Relaxed structures: CoSi on Si(001), with segregated Al

The contact is strained to fit the semiconductor's face, in one or more orientations, and the learned potential PET-MAD chose the terminations. DFT then relaxed each cell, with the semiconductor's middle held.

A periodic cell with two interfaces (Al2Co56Si141), relaxed in r2SCAN:
199
Lattice="3.8464 7.6929 0 -7.6929 3.8464 0 3.7723 -0.401 39.4468" pbc="T T T"
Si 0 1.923 0.68
Si -3.846 5.77 0.68
Si 0 5.77 0.68
Si -3.846 9.616 0.68
Si 0 9.616 0.68
Si -1.923 1.923 2.04
Si -5.77 5.77 2.04
Si -1.923 5.77 2.04
Si 1.923 5.77 2.04
Si -1.923 9.616 2.04
Si -5.77 3.846 3.4
Si -1.923 3.846 3.4
Si 1.923 3.846 3.4
Si -1.923 7.693 3.4
Si 1.923 7.693 3.4
Si -3.846 3.846 4.76
Si 0 3.846 4.76
Si -3.846 7.693 4.76
Si 0 7.693 4.76
Si 3.846 7.693 4.76
Si 0.047 1.919 6.142
Si -0.057 5.762 6.116
Si -3.891 9.627 6.08
Si 0.056 9.642 6.116
Si -3.863 5.734 6.171
Si -1.937 9.798 7.347
Si 1.862 5.764 7.428
Si -1.852 1.961 7.513
Si -5.76 5.695 7.591
Si -1.942 5.653 7.571
Si -1.961 7.818 8.527
Si 1.897 3.86 8.794
Si 1.908 7.685 8.77
Si -1.843 3.72 9.13
Si -5.828 3.782 9.08
Si -3.823 8.186 9.929
Si -0.064 8.168 9.895
Si -3.906 2.829 10.284
Si 3.65 7.279 10.352
Si 0.41 3.322 10.56
Al -2.02 6.303 10.568
Co -1.995 3.615 11.45
Co 3.753 5.56 11.824
Co 1.681 1.684 11.9
Si -4.231 6.969 11.895
Si 1.578 8.916 11.92
Si -0.232 5.179 11.963
Co -0.193 7.398 11.967
Si -2.183 10.922 11.956
Si -3.975 4.602 12.587
Si 1.804 6.451 12.64
Co 3.489 7.959 12.691
Si -2.035 8.451 12.68
Co -0.276 9.986 12.696
Si -0.148 2.583 12.773
Co 1.588 4.137 12.803
Co -2.238 5.995 12.841
Co -3.765 7.834 14.047
Co -1.871 2.07 14.077
Si 2.163 2.4 14.131
Co -5.704 3.992 14.091
Co 0.063 5.923 14.113
Si 4.092 6.262 14.125
Si 0.23 8.21 14.138
Si -1.682 4.32 14.164
Si -3.834 3.017 14.947
Si 1.945 4.93 14.946
Si 0.011 1.064 14.961
Co 0.221 3.414 15.001
Co -3.628 5.347 15.012
Si -1.915 6.869 14.971
Co 2.148 7.276 14.996
Co -1.69 9.2 15.013
Co 1.752 1.665 16.31
Co -2.092 3.583 16.325
Co 3.674 5.511 16.301
Co -0.167 7.44 16.313
Si -0.35 5.165 16.365
Si -4.195 7.089 16.355
Si 1.573 9.007 16.366
Si -2.273 10.936 16.357
Si -0.116 2.646 17.192
Co 1.588 4.15 17.224
Si -3.966 4.57 17.187
Co -2.26 6.075 17.233
Si 1.804 6.491 17.183
Co 3.509 7.997 17.234
Si -2.042 8.42 17.188
Co -0.333 9.921 17.231
Co -1.862 2.062 18.536
Co -5.708 3.986 18.534
Co 0.062 5.909 18.535
Co -3.785 7.832 18.533
Si 2.166 2.409 18.583
Si -1.68 4.332 18.591
Si 4.086 6.253 18.584
Si 0.242 8.176 18.587
Si 0.01 1.08 19.413
Si -3.834 3.003 19.413
Si 1.933 4.925 19.412
Si -1.912 6.85 19.415
Co 0.23 3.423 19.462
Co -3.617 5.346 19.46
Co 2.15 7.266 19.461
Co -1.695 9.19 19.455
Co 1.753 1.665 20.761
Si 3.495 3.242 20.811
Co -2.089 3.588 20.767
Si -0.349 5.167 20.821
Co 3.673 5.508 20.762
Si 5.419 7.086 20.802
Co -0.17 7.429 20.764
Si 1.571 9.01 20.811
Si -0.122 2.643 21.641
Si -3.959 4.568 21.633
Si 1.798 6.486 21.647
Si -2.039 8.415 21.635
Co 1.58 4.149 21.692
Co -2.255 6.078 21.693
Co 3.504 7.993 21.673
Co -0.333 9.917 21.677
Co 2 0.121 22.959
Co -1.861 2.056 22.981
Si 2.169 2.403 23.027
Co 3.922 3.978 22.98
Si -1.668 4.335 23.049
Co 0.06 5.914 23.02
Si 4.089 6.256 23.029
Si 0.245 8.182 23.051
Si 0.003 1.054 23.832
Si -3.835 2.999 23.865
Si 1.915 4.914 23.886
Co -3.593 5.366 23.9
Si -1.901 6.862 23.895
Co 2.12 7.253 23.927
Co -1.676 9.2 23.905
Co 0.228 3.422 23.951
Co 1.757 1.63 25.133
Co 3.658 5.491 25.136
Co -2.13 3.584 25.206
Si 3.48 3.228 25.297
Si 5.409 7.065 25.341
Co -0.191 7.417 25.298
Si -0.32 5.142 25.359
Si 1.568 8.988 25.374
Si -4.044 4.568 26.012
Co 3.476 7.912 25.991
Si -0.204 2.495 26.071
Si -2.144 8.447 26.055
Co 1.616 4.057 26.242
Si 1.801 6.438 26.242
Co -0.387 9.928 26.234
Co -2.271 6.165 26.281
Al -1.968 4.103 27.539
Si -0.385 7.159 27.583
Si 3.423 3.495 27.756
Si 4.198 7.439 28.031
Si -1.076 11.105 28.076
Si 0.437 3.476 28.152
Si -0.149 9.116 29.021
Si 3.64 1.555 29.162
Si 3.801 5.4 29.175
Si -0.078 5.465 29.241
Si 0.05 1.559 29.442
Si -2.057 5.391 30.538
Si 1.793 9.236 30.491
Si 5.702 5.316 30.569
Si 1.883 5.424 30.581
Si 1.913 1.522 30.802
Si -2.042 3.45 31.896
Si 1.853 7.34 31.935
Si 1.859 3.515 32.006
Si 5.719 7.224 31.998
Si -2.012 7.277 31.962
Si -3.908 3.435 33.337
Si -0.106 3.452 33.301
Si 3.778 3.462 33.345
Si -0.07 7.287 33.311
Si 3.77 7.294 33.321
Si -0.074 1.522 34.687
Si 3.772 1.522 34.687
Si -0.074 5.369 34.687
Si 3.772 5.369 34.687
Si -0.074 9.215 34.687
Si 1.849 1.522 36.047
Si -1.997 5.369 36.047
Si 1.849 5.369 36.047
Si 5.696 5.369 36.047
Si 1.849 9.215 36.047
Si -1.997 3.445 37.407
Si 1.849 3.445 37.407
Si -1.997 7.292 37.407
Si 1.849 7.292 37.407
Si 5.696 7.292 37.407
Si -3.921 3.445 38.767
Si -0.074 3.445 38.767
Si 3.772 3.445 38.767
Si -0.074 7.292 38.767
Si 3.772 7.292 38.767
